Relaxed structures from a DFT study of these cases:
- (1,3-cyclohexadiene)(p-cymene)ruthenium adsorbed on a full inhibitor layer of bis(dimethylamino)dimethylsilane (bound by SiMe2(NMe2)2 + H* → SiC4H12N* + C2H7N; 0.7 per nm²) on methylated amorphous SiO2 (a model of SiOCH), with 2.8 Si-CH3 and 1.4 OH per nm²
- the reaction O-H* + Ru(cymene)(chd) → O-Ru(chd)(cymene·H)* (Ru(cymene)(chd) = (1,3-cyclohexadiene)(p-cymene)ruthenium) at a full inhibitor layer of bis(dimethylamino)dimethylsilane (bound by SiMe2(NMe2)2 + H* → SiC4H12N* + C2H7N; 0.7 per nm²) on methylated amorphous SiO2 (a model of SiOCH), with 2.8 Si-CH3 and 1.4 OH per nm²
- the reaction O-H* + Ru(cymene)(chd) → O-Ru(cymene)(chd·H)* (Ru(cymene)(chd) = (1,3-cyclohexadiene)(p-cymene)ruthenium) at a full inhibitor layer of bis(dimethylamino)dimethylsilane (bound by SiMe2(NMe2)2 + H* → SiC4H12N* + C2H7N; 0.7 per nm²) on methylated amorphous SiO2 (a model of SiOCH), with 2.8 Si-CH3 and 1.4 OH per nm²
- the reaction [C4H12NSi]* + Ru(cymene)(chd) → [C4H12NSi]Ru(cymene)* + chd (Ru(cymene)(chd) = (1,3-cyclohexadiene)(p-cymene)ruthenium) at a full inhibitor layer of bis(dimethylamino)dimethylsilane (bound by SiMe2(NMe2)2 + H* → SiC4H12N* + C2H7N; 0.7 per nm²) on methylated amorphous SiO2 (a model of SiOCH), with 2.8 Si-CH3 and 1.4 OH per nm²

They can include metastable forms and reference structures, such as a clean host or a free molecule. Learned potentials proposed many of the starting structures, and made any amorphous part.

A slab (C24H53NO56RuSi30), relaxed in r2SCAN+rVV10 with the first 34 atoms held:
165
Lattice="12.0481 0 0 -0.1842 12.0409 0 0 0 30" pbc="T T F"
H 6.495 8.504 6
H 1.397 2.37 6.221
H 5.891 4.253 6.189
H 11.44 11.547 6.236
O 0.269 11.591 6.618
O 0.771 2.226 6.933
O 8.161 3.645 7.092
H 10.633 4.226 7.212
Si 6.606 3.958 7.436
Si 6.571 8.685 7.449
Si 0.771 0.764 7.654
O 7.192 10.182 7.744
H 2.94 4.14 7.884
Si 9.444 3.98 8.027
O 5.941 2.668 8.148
O 7.549 7.546 8.092
O 5.076 8.57 8.086
O 2.237 0.405 8.21
O 6.488 5.182 8.481
O 9.145 0.083 8.704
O 11.695 0.874 8.784
O 9.067 5.368 8.81
O 3.884 10.753 8.875
O 9.703 2.679 8.951
Si 7.654 6.183 8.968
Si 7.948 10.878 9.001
Si 3.326 0.06 9.346
Si 10.2 1.178 9.301
Si 4.285 9.267 9.312
O 8.806 9.659 9.647
O 2.968 8.441 9.835
O 6.863 11.426 10.101
O 5.329 9.28 10.562
O 2.308 11.819 10.685
Si 3.011 4.302 9.332
O 3 5.896 9.474
O 4.472 1.166 9.663
Si 5.364 2.518 9.669
O 4.381 3.749 9.988
O 1.799 3.605 10.155
O 7.301 6.477 10.509
Si 2.848 7.027 10.588
O 6.533 2.636 10.809
O 10.322 1.081 10.903
Si 9.209 9.492 11.212
O 1.411 6.798 11.313
O 11.729 3.251 11.544
O 10.685 10.043 11.487
O 4.14 7.032 11.584
Si 1.299 3.314 11.67
O 9.026 7.978 11.718
Si 7.091 11.47 11.712
Si 10.466 2.326 11.928
O 9.042 3.153 11.867
Si 7.683 7.097 11.943
Si 4.974 8.401 11.92
Si 7.575 2.419 12.036
Si 2.018 0.294 12.138
O 7.922 0.852 12.06
O 8.182 10.361 12.094
O 1.98 1.93 12.208
O 0.326 11.84 12.348
O 6.415 7.963 12.521
O 1.673 4.571 12.658
O 5.859 11.261 12.737
Si 1.15 6.121 12.772
Si 11.441 10.615 12.795
O 3.974 9.239 12.873
O 8.034 5.947 12.993
O 0.283 9.358 13.285
O 2.761 11.616 13.258
O 10.757 1.813 13.418
O 11.687 6.13 13.377
O 7.072 2.77 13.538
H 9.244 3.863 13.717
O 1.919 7.164 13.771
O 10.416 11.241 13.902
Si 3.358 10.276 13.963
Si 1.129 8.484 14.356
Si 5.972 11.25 14.401
Si 10.311 0.703 14.509
Si 8.501 5.737 14.54
O 9.224 4.272 14.592
H 8.289 10.388 14.6
O 8.751 0.99 14.807
H 7.074 9.134 14.809
O 6.195 0.739 14.912
Si 7.367 1.862 14.904
H 2.836 2.055 14.916
Si 11.274 6.497 14.949
O 2.266 9.498 14.891
H 1.114 2.448 15.011
O 9.674 6.804 14.969
C 7.316 10.176 15.035
O 4.552 10.684 14.951
H 6.252 5.223 15.268
O 0.031 7.879 15.386
H 6.61 6.937 15.451
C 1.992 2.183 15.603
C 7.014 5.933 15.596
O 11.147 0.922 15.844
H 11.396 4.205 15.831
H 0.845 5.113 16.135
C 11.803 5.175 16.112
H 7.384 10.289 16.12
N 1.761 0.953 16.341
H 2.23 3.033 16.264
H 3.804 0.475 16.464
C 7.25 2.755 16.499
H 6.296 3.274 16.602
H 8.064 3.456 16.661
H 7.196 5.796 16.661
H 8.608 8.298 16.921
H 0.342 10.249 16.916
Si 0.206 0.667 17.031
H 6.135 8.56 17.044
C 2.931 0.571 17.117
H 11.466 5.413 17.124
H 7.292 1.987 17.276
H 4.079 9.342 17.391
H 4.256 6.764 17.622
C -0.095 10.952 17.629
H 2.589 11.646 17.597
H 6.108 11.665 17.623
H 8.639 11.85 17.554
H 10.902 10.683 17.766
H 3.181 1.31 17.897
C 8.104 8.228 17.879
C 6.697 8.366 17.949
H 11.916 2.896 18.037
H 10.762 8.245 18.054
C 11.818 1.866 18.387
H 2.749 9.312 18.541
C 3.838 9.369 18.456
C 8.08 11.763 18.482
H 0.404 10.811 18.59
C 6.649 11.71 18.568
H 10.79 1.726 18.731
C 3.991 6.868 18.678
H 2.904 6.797 18.759
H 4.175 10.328 18.85
C 10.358 7.889 19.002
H 10.625 6.833 19.109
C 8.869 8.054 19.058
H 0.431 1.743 19.25
H 4.434 6.031 19.221
C 4.483 8.217 19.219
C 5.993 8.243 19.185
Ru 7.553 9.875 19.288
H 6.177 1.533 19.424
H 5.071 0.202 19.677
C 6.133 0.46 19.659
C 8.732 11.584 19.74
H 10.847 8.434 19.811
H 9.811 11.507 19.819
C 8.178 8.018 20.298
H 4.187 8.295 20.271
C 6.757 8.075 20.354
C 7.837 11.359 20.835
C 6.785 0.175 21.016
H 8.745 7.945 21.218
H 6.257 8.036 21.314
H 7.046 1.109 21.532
H 5.902 11.689 21.672
H 8.295 11.021 21.762

A slab (C24H53NO56RuSi30), relaxed in r2SCAN+rVV10 with the first 34 atoms held:
165
Lattice="12.0481 0 0 -0.1842 12.0409 0 0 0 30" pbc="T T F"
H 6.495 8.504 6
H 1.397 2.37 6.221
H 5.891 4.253 6.189
H 11.44 11.547 6.236
O 0.269 11.591 6.618
O 0.771 2.226 6.933
O 8.161 3.645 7.092
H 10.633 4.226 7.212
Si 6.606 3.958 7.436
Si 6.571 8.685 7.449
Si 0.771 0.764 7.654
O 7.192 10.182 7.744
H 2.94 4.14 7.884
Si 9.444 3.98 8.027
O 5.941 2.668 8.148
O 7.549 7.546 8.092
O 5.076 8.57 8.086
O 2.237 0.405 8.21
O 6.488 5.182 8.481
O 9.145 0.083 8.704
O 11.695 0.874 8.784
O 9.067 5.368 8.81
O 3.884 10.753 8.875
O 9.703 2.679 8.951
Si 7.654 6.183 8.968
Si 7.948 10.878 9.001
Si 3.326 0.06 9.346
Si 10.2 1.178 9.301
Si 4.285 9.267 9.312
O 8.806 9.659 9.647
O 2.968 8.441 9.835
O 6.863 11.426 10.101
O 5.329 9.28 10.562
O 2.308 11.819 10.685
Si 3.015 4.298 9.332
O 3.004 5.893 9.471
O 4.472 1.165 9.662
Si 5.368 2.515 9.672
O 4.386 3.748 9.989
O 1.805 3.596 10.154
O 7.3 6.465 10.512
Si 2.845 7.024 10.582
O 6.533 2.623 10.82
O 10.325 1.086 10.902
Si 9.197 9.483 11.215
O 1.406 6.796 11.3
O 11.726 3.259 11.54
O 10.672 10.034 11.489
O 4.133 7.03 11.582
Si 1.297 3.315 11.669
O 9.02 7.967 11.715
Si 7.092 11.471 11.715
Si 10.466 2.331 11.928
O 9.04 3.156 11.869
Si 7.678 7.087 11.946
Si 4.973 8.395 11.915
Si 7.582 2.409 12.043
Si 2 0.296 12.129
O 7.945 0.845 12.06
O 8.162 10.343 12.1
O 1.968 1.93 12.218
O 0.309 11.84 12.329
O 6.41 7.954 12.516
O 1.681 4.574 12.648
O 5.857 11.292 12.742
Si 1.153 6.121 12.761
Si 11.432 10.612 12.791
O 3.988 9.243 12.872
O 8.014 5.948 13.013
O 0.289 9.364 13.279
O 2.731 11.609 13.251
O 10.758 1.817 13.414
O 11.693 6.129 13.366
O 7.085 2.744 13.552
H 9.241 3.884 13.747
O 1.929 7.167 13.753
Si 3.353 10.279 13.947
O 10.412 11.241 13.899
Si 1.132 8.481 14.345
Si 5.966 11.251 14.407
Si 10.345 0.705 14.517
O 9.194 4.288 14.624
Si 8.502 5.769 14.558
H 7.085 9.118 14.578
H 8.266 10.397 14.841
O 8.791 0.999 14.852
Si 7.398 1.855 14.926
Si 11.283 6.497 14.94
O 9.691 6.825 14.947
O 2.27 9.496 14.881
O 4.522 10.73 14.942
O 6.24 0.72 14.963
C 7.24 10.096 15.038
H 6.234 5.4 15.344
O 0.046 7.871 15.376
H 2.547 1.433 15.545
H 6.744 7.071 15.615
C 7.066 6.028 15.669
O 11.258 0.911 15.802
H 11.462 4.184 15.782
H 0.86 5.153 16.136
C 11.816 5.166 16.092
H 7.091 9.987 16.116
H 2.072 11.815 16.107
C 2.473 0.791 16.436
C 7.272 2.773 16.509
H 6.329 3.317 16.588
H 4.63 8.296 16.598
H 8.099 3.459 16.669
H 7.28 5.813 16.716
H 0.469 10.335 16.722
H 3.462 0.776 16.91
H 8.454 8.328 17.041
H 1.889 3.311 17.099
H 11.451 5.369 17.102
H 4.688 5.887 17.095
Si 11.93 0.584 17.282
H 7.284 2.022 17.303
H 10.847 10.319 17.279
N 1.459 1.252 17.366
H 4.881 10.622 17.372
C 11.826 10.778 17.442
C 4.658 8.5 17.663
C 1.772 2.562 17.896
H 8.141 10.657 17.95
H 5.37 0.616 18.14
C 4.397 6.012 18.137
C 8.339 8.527 18.102
C 4.795 9.835 18.109
H 3.346 5.721 18.23
H 10.67 2.431 18.353
H 0.124 10.489 18.437
H 9.849 0.882 18.526
H 2.716 2.53 18.456
C 10.827 1.369 18.554
H 0.99 2.908 18.573
C 4.584 7.429 18.587
H 4.982 5.321 18.748
C 8.213 9.838 18.668
H 8.17 6.432 18.762
H 6.846 0.102 18.967
C 5.835 0.483 19.12
C 8.192 7.478 19.054
Ru 6.429 8.667 19.055
H 3.063 0.063 19.208
C 4.809 10.156 19.5
H 11.219 1.263 19.568
H 5.899 1.47 19.584
H 9.99 10.407 19.75
C 4.66 7.743 19.968
C 8.931 10.195 19.954
C 4.84 11.58 20.001
C 3.586 0.046 20.168
C 7.952 7.937 20.39
C 4.74 9.091 20.418
H 8.508 11.123 20.352
H 3.58 1.06 20.574
H 4.667 6.938 20.694
H 2.835 11.444 20.845
C 8.787 9.059 20.973
H 5.312 11.554 20.99
H 7.642 7.179 21.107
H 9.772 8.676 21.273
H 4.802 9.3 21.48
H 8.308 9.419 21.887

A slab (C24H53NO56RuSi30), relaxed in r2SCAN+rVV10 with the first 34 atoms held:
165
Lattice="12.0481 0 0 -0.1842 12.0409 0 0 0 30" pbc="T T F"
H 6.495 8.504 6
H 1.397 2.37 6.221
H 5.891 4.253 6.189
H 11.44 11.547 6.236
O 0.269 11.591 6.618
O 0.771 2.226 6.933
O 8.161 3.645 7.092
H 10.633 4.226 7.212
Si 6.606 3.958 7.436
Si 6.571 8.685 7.449
Si 0.771 0.764 7.654
O 7.192 10.182 7.744
H 2.94 4.14 7.884
Si 9.444 3.98 8.027
O 5.941 2.668 8.148
O 7.549 7.546 8.092
O 5.076 8.57 8.086
O 2.237 0.405 8.21
O 6.488 5.182 8.481
O 9.145 0.083 8.704
O 11.695 0.874 8.784
O 9.067 5.368 8.81
O 3.884 10.753 8.875
O 9.703 2.679 8.951
Si 7.654 6.183 8.968
Si 7.948 10.878 9.001
Si 3.326 0.06 9.346
Si 10.2 1.178 9.301
Si 4.285 9.267 9.312
O 8.806 9.659 9.647
O 2.968 8.441 9.835
O 6.863 11.426 10.101
O 5.329 9.28 10.562
O 2.308 11.819 10.685
Si 3.012 4.302 9.331
O 3.001 5.896 9.473
O 4.472 1.166 9.663
Si 5.365 2.517 9.67
O 4.382 3.749 9.988
O 1.8 3.605 10.155
O 7.301 6.475 10.511
Si 2.847 7.026 10.587
O 6.533 2.635 10.811
O 10.323 1.081 10.903
Si 9.208 9.489 11.213
O 1.411 6.797 11.312
O 11.728 3.252 11.543
O 10.684 10.037 11.487
O 4.138 7.033 11.582
Si 1.299 3.314 11.669
O 9.022 7.976 11.72
Si 7.091 11.469 11.713
Si 10.467 2.325 11.927
O 9.042 3.152 11.868
Si 7.679 7.095 11.945
Si 4.971 8.402 11.92
Si 7.576 2.417 12.038
Si 2.016 0.294 12.137
O 7.924 0.851 12.06
O 8.182 10.36 12.094
O 1.978 1.93 12.208
O 0.324 11.838 12.342
O 6.412 7.962 12.521
O 1.675 4.571 12.657
O 5.861 11.26 12.738
Si 1.152 6.12 12.771
Si 11.443 10.611 12.792
O 3.973 9.242 12.872
O 8.027 5.947 13
O 0.288 9.356 13.281
O 2.756 11.617 13.259
O 10.761 1.811 13.415
O 11.69 6.129 13.377
O 7.076 2.766 13.542
H 9.251 3.862 13.709
O 1.922 7.163 13.77
O 10.42 11.238 13.903
Si 3.357 10.278 13.964
Si 1.131 8.483 14.355
Si 5.974 11.245 14.403
Si 10.318 0.7 14.508
Si 8.507 5.733 14.542
O 9.233 4.269 14.585
H 8.286 10.372 14.604
O 8.758 0.985 14.808
H 7.065 9.121 14.788
O 6.205 0.732 14.917
Si 7.375 1.857 14.907
H 2.863 1.998 14.937
Si 11.279 6.496 14.949
O 2.267 9.497 14.892
H 1.145 2.414 15.017
O 9.68 6.802 14.967
C 7.311 10.157 15.031
O 4.549 10.689 14.951
H 6.273 5.206 15.318
O 0.034 7.879 15.385
H 6.626 6.923 15.484
C 2.017 2.147 15.618
C 7.038 5.921 15.623
O 11.16 0.923 15.839
H 11.407 4.204 15.833
H 0.851 5.119 16.144
C 11.808 5.176 16.116
H 7.375 10.252 16.118
H 2.263 3.005 16.267
N 1.766 0.932 16.374
H 3.802 0.434 16.532
C 7.261 2.75 16.502
H 6.313 3.279 16.603
H 8.082 3.442 16.668
H 7.247 5.789 16.683
H 0.266 10.242 16.905
Si 0.2 0.662 17.042
H 8.669 8.236 16.982
H 11.466 5.414 17.126
H 6.2 8.489 17.088
C 2.923 0.553 17.172
H 4.016 8.656 17.211
H 7.293 1.981 17.278
H 6.115 11.589 17.545
H 8.624 11.873 17.507
C -0.129 10.949 17.637
H 2.563 11.639 17.669
H 10.867 10.704 17.807
H 3.171 1.304 17.941
C 8.165 8.201 17.941
H 11.926 2.898 18.032
C 6.756 8.329 18.002
H 10.823 8.261 18.128
C 3.886 9.104 18.2
H 4.307 10.109 18.169
H 4.32 6.36 18.279
C 11.806 1.872 18.387
H 2.81 9.178 18.373
C 8.062 11.785 18.433
C 6.633 11.673 18.5
H 0.398 10.786 18.581
H 10.769 1.751 18.712
C 10.417 7.922 19.082
C 8.928 8.081 19.129
C 4.032 6.818 19.23
H 10.688 6.869 19.21
C 6.048 8.265 19.239
H 5.926 1.432 19.286
H 0.401 1.745 19.261
H 2.942 6.788 19.302
C 4.538 8.264 19.293
Ru 7.588 9.896 19.286
C 6.038 0.375 19.566
H 4.839 12.009 19.611
C 8.707 11.654 19.699
H 9.788 11.621 19.792
H 10.901 8.484 19.881
H 4.449 6.211 20.035
H 4.257 8.686 20.265
C 6.812 8.147 20.417
C 8.232 8.087 20.367
C 7.804 11.435 20.788
C 6.735 0.236 20.924
H 6.991 1.223 21.335
H 8.797 8.055 21.291
H 6.31 8.159 21.378
H 8.258 11.141 21.732
H 5.885 11.807 21.652

A slab (C8H31NO56Si30), relaxed in r2SCAN+rVV10 with the first 34 atoms held:
126
Lattice="12.0481 0 0 -0.1842 12.0409 0 0 0 27.5" pbc="T T F"
H 6.495 8.504 6
H 1.397 2.37 6.221
H 5.891 4.253 6.189
H 11.44 11.547 6.235
O 0.269 11.591 6.618
O 0.771 2.226 6.933
O 8.161 3.645 7.092
H 10.633 4.226 7.212
Si 6.606 3.958 7.436
Si 6.571 8.685 7.449
Si 0.771 0.764 7.654
O 7.192 10.182 7.743
H 2.94 4.14 7.884
Si 9.444 3.98 8.027
O 5.941 2.668 8.148
O 7.549 7.546 8.092
O 5.076 8.57 8.086
O 2.237 0.405 8.21
O 6.488 5.182 8.481
O 9.145 0.083 8.704
O 11.695 0.874 8.784
O 9.067 5.368 8.81
O 3.884 10.753 8.875
O 9.703 2.679 8.951
Si 7.654 6.183 8.968
Si 7.948 10.878 9
Si 3.326 0.06 9.347
Si 10.2 1.178 9.301
Si 4.285 9.267 9.312
O 8.806 9.659 9.647
O 2.968 8.441 9.835
O 6.863 11.426 10.101
O 5.329 9.28 10.562
O 2.308 11.819 10.685
Si 3.014 4.301 9.33
O 3.01 5.895 9.469
O 4.473 1.164 9.663
Si 5.365 2.516 9.669
O 4.38 3.745 9.99
O 1.798 3.606 10.15
O 7.305 6.468 10.515
Si 2.849 7.024 10.583
O 6.535 2.633 10.809
O 10.325 1.087 10.904
Si 9.208 9.485 11.212
O 1.41 6.789 11.298
O 11.728 3.26 11.547
O 10.685 10.036 11.481
O 4.137 7.032 11.583
Si 1.3 3.316 11.665
O 9.021 7.972 11.72
Si 7.096 11.467 11.713
Si 10.467 2.332 11.93
O 9.04 3.156 11.874
Si 7.674 7.098 11.95
Si 4.967 8.403 11.918
Si 7.576 2.415 12.036
Si 2.015 0.295 12.136
O 7.93 0.85 12.057
O 8.184 10.357 12.096
O 1.974 1.93 12.204
O 0.326 11.834 12.346
O 6.409 7.971 12.517
O 1.688 4.569 12.651
O 5.869 11.259 12.743
Si 1.161 6.117 12.762
Si 11.441 10.607 12.789
O 3.968 9.247 12.864
O 7.999 5.966 13.031
O 0.28 9.349 13.279
O 2.761 11.625 13.255
O 10.762 1.814 13.417
O 11.703 6.119 13.373
O 7.067 2.755 13.539
H 9.215 3.894 13.745
O 1.935 7.167 13.75
O 10.414 11.236 13.894
Si 3.356 10.282 13.957
Si 1.139 8.479 14.344
Si 5.974 11.236 14.407
Si 10.32 0.697 14.503
O 9.172 4.289 14.625
Si 8.499 5.78 14.571
H 7.084 9.112 14.702
H 8.291 10.389 14.73
O 8.763 0.992 14.813
O 6.214 0.72 14.93
Si 7.374 1.853 14.903
H 2.839 2.073 14.921
Si 11.293 6.494 14.943
O 9.702 6.825 14.948
O 2.265 9.502 14.881
O 4.546 10.688 14.946
H 1.115 2.452 15.04
C 7.287 10.126 15.05
H 6.235 5.449 15.43
O 0.061 7.864 15.383
C 1.999 2.176 15.617
C 7.096 6.052 15.723
H 6.797 7.102 15.686
O 11.165 0.905 15.836
H 11.376 4.198 15.823
H 0.839 5.08 16.125
C 11.798 5.162 16.105
H 7.248 10.128 16.142
N 1.779 0.924 16.321
H 2.236 3.008 16.301
H 3.827 0.481 16.426
C 7.244 2.758 16.492
H 6.332 3.354 16.541
H 8.101 3.396 16.687
H 7.355 5.817 16.756
H 0.417 10.206 16.822
Si 0.23 0.605 17.007
C 2.954 0.525 17.081
H 11.469 5.403 17.119
H 7.183 2.001 17.279
H 2.63 11.573 17.511
C -0.041 10.875 17.552
H 10.965 10.571 17.675
H 3.186 1.228 17.899
H 11.835 2.796 18.063
C 11.838 1.758 18.404
H 0.459 10.718 18.509
H 10.846 1.536 18.805
H 0.506 1.678 19.225

A slab (C24H53NO56RuSi30), relaxed in r2SCAN+rVV10 with the first 34 atoms held:
165
Lattice="12.0481 0 0 -0.1842 12.0409 0 0 0 30" pbc="T T F"
H 6.495 8.504 6
H 1.397 2.37 6.221
H 5.891 4.253 6.189
H 11.44 11.547 6.235
O 0.269 11.591 6.618
O 0.771 2.226 6.933
O 8.161 3.645 7.092
H 10.633 4.226 7.212
Si 6.606 3.958 7.436
Si 6.571 8.685 7.449
Si 0.771 0.764 7.654
O 7.192 10.182 7.744
H 2.94 4.14 7.884
Si 9.444 3.98 8.027
O 5.941 2.668 8.148
O 7.549 7.546 8.092
O 5.076 8.57 8.086
O 2.237 0.405 8.21
O 6.488 5.182 8.481
O 9.145 0.083 8.704
O 11.695 0.874 8.784
O 9.067 5.368 8.81
O 3.884 10.753 8.875
O 9.703 2.679 8.951
Si 7.654 6.183 8.968
Si 7.948 10.878 9.001
Si 3.326 0.06 9.346
Si 10.2 1.178 9.301
Si 4.285 9.267 9.312
O 8.806 9.659 9.647
O 2.968 8.441 9.835
O 6.863 11.426 10.101
O 5.329 9.28 10.562
O 2.308 11.819 10.685
Si 3.028 4.286 9.322
O 3.05 5.883 9.452
O 4.472 1.16 9.662
Si 5.368 2.51 9.663
O 4.388 3.738 9.997
O 1.814 3.56 10.116
O 7.322 6.362 10.555
Si 2.859 7.015 10.553
O 6.543 2.627 10.778
O 10.369 1.102 10.901
O 1.399 6.762 11.216
Si 9.181 9.46 11.207
O 11.759 3.285 11.55
O 10.656 9.995 11.519
Si 1.326 3.294 11.639
O 4.119 7.041 11.589
O 9.006 7.926 11.611
O 9.064 3.197 11.712
Si 7.103 11.488 11.729
Si 10.467 2.383 11.897
Si 4.987 8.394 11.914
O 7.971 0.869 12.008
Si 7.639 2.446 11.957
Si 7.704 7.03 11.985
Si 1.965 0.269 12.119
O 8.149 10.329 12.097
O 1.952 1.9 12.214
O 0.287 11.789 12.33
O 6.418 7.931 12.497
O 1.799 4.554 12.579
Si 1.196 6.075 12.673
Si 11.392 10.587 12.824
O 5.917 11.338 12.836
O 4.042 9.257 12.909
O 8.094 6.093 13.234
O 2.677 11.57 13.241
O 11.751 5.987 13.284
O 10.695 1.872 13.402
H 4.386 5.15 13.423
O 0.185 9.327 13.397
O 7.165 2.823 13.454
O 1.94 7.158 13.649
H 10.062 8.273 13.808
O 10.38 11.273 13.902
H 8.504 9.053 14.01
Si 3.314 10.262 13.953
H 6.024 5.005 14.052
C 4.972 4.828 14.287
H 4.823 3.758 14.43
Si 1.092 8.38 14.351
Si 10.268 0.739 14.471
C 9.205 8.37 14.475
Si 5.87 11.424 14.502
H 4.994 7.509 14.553
O 8.693 0.953 14.764
Si 7.396 1.958 14.833
Si 8.555 6.657 14.757
O 6.118 0.948 14.941
Si 11.518 6.081 14.929
O 2.234 9.429 14.861
O 4.414 10.848 14.964
O 9.95 5.858 15.192
H 8.088 10.607 15.315
C 4.607 7.038 15.445
O 0.087 7.586 15.363
H 9.566 8.821 15.398
H 6.834 9.353 15.425
H 0.103 3.788 15.543
C 4.576 5.604 15.493
C 7.037 10.423 15.503
H 1.496 4.883 15.673
H 1.984 0.138 15.793
O 11.129 0.991 15.795
H 2.455 1.839 15.81
C 0.419 4.792 15.839
O 7.457 6.429 15.852
H 8.539 3.596 16.168
C 7.588 3.067 16.268
C 2.281 0.96 16.448
H 6.815 3.831 16.351
H 4.168 8.904 16.42
C 4.174 7.829 16.514
H 6.82 10.713 16.538
H 0.433 10.371 16.575
C 4.25 4.987 16.699
H 4.262 3.905 16.776
H 3.238 0.684 16.909
H 0.238 4.9 16.912
H 10.745 10.255 16.853
H 8.567 8.23 17.055
H 7.621 2.49 17.195
Ru 5.867 6.561 17.203
C 11.668 10.71 17.221
Si 11.752 0.528 17.25
N 1.26 1.211 17.448
H 8.779 5.352 17.371
C 3.839 7.213 17.748
H 1.798 3.225 17.816
C 3.981 5.791 17.844
H 2.858 9.89 17.907
H 1.239 7.915 18.035
C 8.419 8.145 18.129
H 11.865 10.313 18.221
H 10.263 7.025 18.302
H 9.623 0.676 18.435
C 1.615 2.281 18.351
C 8.613 5.623 18.411
H 10.454 2.227 18.501
C 6.951 7.983 18.453
C 10.601 1.147 18.572
H 6.402 8.904 18.627
H 8.768 9.089 18.566
C 9.242 6.988 18.696
H 4.448 9.798 18.672
H 3.791 5.313 18.801
C 7.137 5.621 18.75
C 3.403 9.503 18.773
H 2.533 2.035 18.904
C 3.235 7.991 18.893
H 9.105 4.859 19.025
C 1.741 7.638 18.966
H 0.824 2.456 19.08
H 6.731 4.691 19.142
H 1.588 6.569 19.123
C 6.526 6.829 19.178
H 10.945 0.909 19.58
H 2.995 9.994 19.659
H 9.309 7.118 19.783
H 3.707 7.655 19.825
H 1.261 8.178 19.785
H 5.703 6.847 19.886

A slab (C24H53NO56RuSi30), relaxed in r2SCAN+rVV10 with the first 34 atoms held:
165
Lattice="12.0481 0 0 -0.1842 12.0409 0 0 0 30" pbc="T T F"
H 6.495 8.504 6
H 1.397 2.37 6.221
H 5.891 4.253 6.189
H 11.44 11.547 6.235
O 0.269 11.591 6.618
O 0.771 2.226 6.933
O 8.161 3.645 7.092
H 10.633 4.226 7.212
Si 6.606 3.958 7.436
Si 6.571 8.685 7.449
Si 0.771 0.764 7.654
O 7.192 10.182 7.744
H 2.94 4.14 7.884
Si 9.444 3.98 8.027
O 5.941 2.668 8.148
O 7.549 7.546 8.092
O 5.076 8.57 8.086
O 2.237 0.405 8.21
O 6.488 5.182 8.481
O 9.145 0.083 8.704
O 11.695 0.874 8.784
O 9.067 5.368 8.81
O 3.884 10.753 8.875
O 9.703 2.679 8.951
Si 7.654 6.183 8.968
Si 7.948 10.878 9.001
Si 3.326 0.06 9.346
Si 10.2 1.178 9.301
Si 4.285 9.267 9.312
O 8.806 9.659 9.647
O 2.968 8.441 9.835
O 6.863 11.426 10.101
O 5.329 9.28 10.562
O 2.308 11.819 10.685
Si 3.028 4.286 9.322
O 3.049 5.883 9.453
O 4.472 1.16 9.662
Si 5.368 2.509 9.663
O 4.388 3.738 9.997
O 1.813 3.56 10.115
O 7.322 6.362 10.556
Si 2.858 7.015 10.554
O 6.543 2.626 10.779
O 10.369 1.102 10.901
O 1.398 6.763 11.217
Si 9.183 9.46 11.206
O 11.758 3.285 11.548
O 10.659 9.991 11.516
Si 1.325 3.294 11.638
O 4.119 7.043 11.589
O 9.006 7.926 11.61
O 9.063 3.197 11.713
Si 7.104 11.487 11.73
Si 10.467 2.382 11.897
Si 4.987 8.395 11.915
O 7.971 0.868 12.008
Si 7.639 2.445 11.958
Si 7.703 7.031 11.984
Si 1.965 0.27 12.119
O 8.152 10.33 12.096
O 1.951 1.901 12.213
O 0.286 11.79 12.325
O 6.417 7.932 12.497
O 1.796 4.555 12.579
Si 1.196 6.076 12.672
Si 11.395 10.586 12.82
O 5.92 11.335 12.838
O 4.042 9.258 12.91
O 8.095 6.097 13.235
O 2.675 11.571 13.242
O 11.75 5.991 13.285
O 10.696 1.87 13.402
H 4.374 5.168 13.43
O 0.192 9.327 13.391
O 7.166 2.82 13.455
O 1.942 7.156 13.65
H 10.067 8.278 13.806
O 10.382 11.27 13.897
H 6.018 5.033 14.047
H 8.514 9.066 14.01
Si 3.314 10.265 13.953
C 4.969 4.844 14.287
Si 1.096 8.38 14.349
H 4.831 3.771 14.422
Si 10.274 0.735 14.469
C 9.211 8.378 14.473
Si 5.871 11.421 14.504
H 4.95 7.523 14.572
O 8.7 0.95 14.767
Si 7.402 1.954 14.833
Si 8.555 6.668 14.755
O 6.125 0.943 14.946
Si 11.516 6.088 14.929
O 2.236 9.429 14.862
O 4.413 10.85 14.965
O 9.948 5.867 15.193
H 8.084 10.607 15.337
O 0.089 7.592 15.362
H 9.576 8.826 15.397
H 6.838 9.343 15.415
H 0.096 3.796 15.546
C 4.575 5.604 15.504
C 4.586 7.04 15.468
C 7.032 10.413 15.508
H 1.493 4.887 15.667
O 11.146 0.98 15.787
C 0.417 4.799 15.839
O 7.452 6.45 15.847
H 2.558 1.411 15.87
H 1.852 11.78 16.12
H 8.562 3.576 16.168
C 7.597 3.069 16.263
H 6.84 3.851 16.328
C 4.158 7.816 16.548
H 4.135 8.891 16.463
H 6.797 10.69 16.543
C 2.316 0.659 16.636
H 0.154 10.27 16.613
C 4.264 4.971 16.707
H 4.286 3.889 16.772
H 0.243 4.91 16.913
H 10.496 10.325 17.035
H 8.552 8.249 17.069
H 3.235 0.452 17.2
H 7.606 2.502 17.197
Ru 5.872 6.551 17.212
Si 11.701 0.525 17.274
H 8.788 5.35 17.331
C 11.483 10.706 17.312
N 1.249 1.097 17.518
H 1.874 3.119 17.601
C 3.849 7.184 17.782
C 3.998 5.762 17.861
H 2.842 9.858 18.002
H 1.252 7.889 18.119
C 8.42 8.134 18.143
C 1.605 2.284 18.263
H 10.271 7.021 18.258
H 11.724 10.325 18.307
H 9.562 0.831 18.411
H 10.449 2.35 18.385
C 8.633 5.607 18.376
C 10.555 1.273 18.532
C 6.956 7.955 18.481
H 8.767 9.07 18.6
C 7.161 5.591 18.73
C 9.259 6.971 18.672
H 6.404 8.869 18.68
H 4.462 9.76 18.698
H 3.821 5.272 18.815
C 3.423 9.462 18.839
H 2.469 2.086 18.912
H 0.78 2.611 18.895
C 3.26 7.948 18.945
H 9.135 4.837 18.974
C 1.768 7.594 19.037
H 6.764 4.65 19.105
H 1.616 6.522 19.178
C 6.547 6.785 19.189
H 10.876 1.093 19.56
H 3.052 9.94 19.747
H 9.348 7.082 19.759
H 5.731 6.784 19.904
H 3.747 7.603 19.866
H 1.302 8.119 19.873
